Relaxed structures from a DFT study of cleavage through a sheet of Ti on Co sites in the (0001) plane of Co (P63/mmc); 4.78 Ti per nm² or 1 per 4 primitive cells of the plane, neutral cell, cut between atomic planes 1.98 Å apart

They can include metastable forms, forms that only their symmetry keeps from distorting, and reference structures, such as a clean host or a free molecule. Many lattices were held, and may come from another functional. Learned potentials proposed many of the starting structures, and made any amorphous part.

A slab (31 Co and 1 Ti atoms, net moment 47.5 μB), relaxed in PBEsol with the first 8 atoms held:
32
Lattice="4.9146 0 0 2.4573 4.2562 0 0 0 26.4" pbc="T T F"
Co 1.228 0.709 12.203
Co 3.686 0.709 12.203
Co 2.457 2.837 12.203
Co 4.914 2.837 12.203
Co 2.457 1.419 14.188
Co 4.914 1.419 14.188
Co 3.686 3.547 14.188
Co 6.143 3.547 14.188
Co 2.457 1.419 6.298
Co 4.914 1.419 6.298
Co 3.686 3.547 6.298
Co 6.143 3.547 6.298
Co 1.228 0.709 8.225
Co 3.686 0.709 8.225
Co 2.457 2.838 8.225
Co 4.914 2.838 8.225
Co 2.458 1.418 10.239
Co 4.913 1.418 10.239
Co 3.686 3.547 10.237
Co 6.143 3.548 10.239
Co 1.228 0.711 16.16
Co 3.686 0.709 16.158
Co 2.455 2.836 16.16
Co 4.916 2.836 16.16
Co 2.459 1.417 18.147
Co 4.912 1.417 18.147
Co 6.143 3.549 18.147
Co 3.686 3.547 18.16
Co 1.228 0.707 20.078
Co 2.459 2.839 20.078
Co 4.912 2.839 20.078
Ti 3.686 0.709 20.368

A periodic cell of the crystal with a sheet of the guest (Co31Ti, net moment 45.9 μB), relaxed in PBEsol with its height free:
{"group": "P-6m2", "cell": {"a": 4.915, "c": 15.973}, "sites": [["Co", "1c", "1/3", "2/3", 0], ["Co", "2h", "1/3", "2/3", 0.2494], ["Co", "2i", "2/3", "1/3", 0.1241], ["Co", "2i", "2/3", "1/3", 0.377], ["Co", "3j", 0.3328, 0.1664, 0], ["Co", "3k", 0.3324, 0.1662, 0.5], ["Co", "6n", 0.1645, 0.3289, 0.3712], ["Co", "6n", 0.1665, 0.3331, 0.1243], ["Co", "6n", 0.3346, 0.1673, 0.2482], ["Ti", "1d", "1/3", "2/3", 0.5]]}
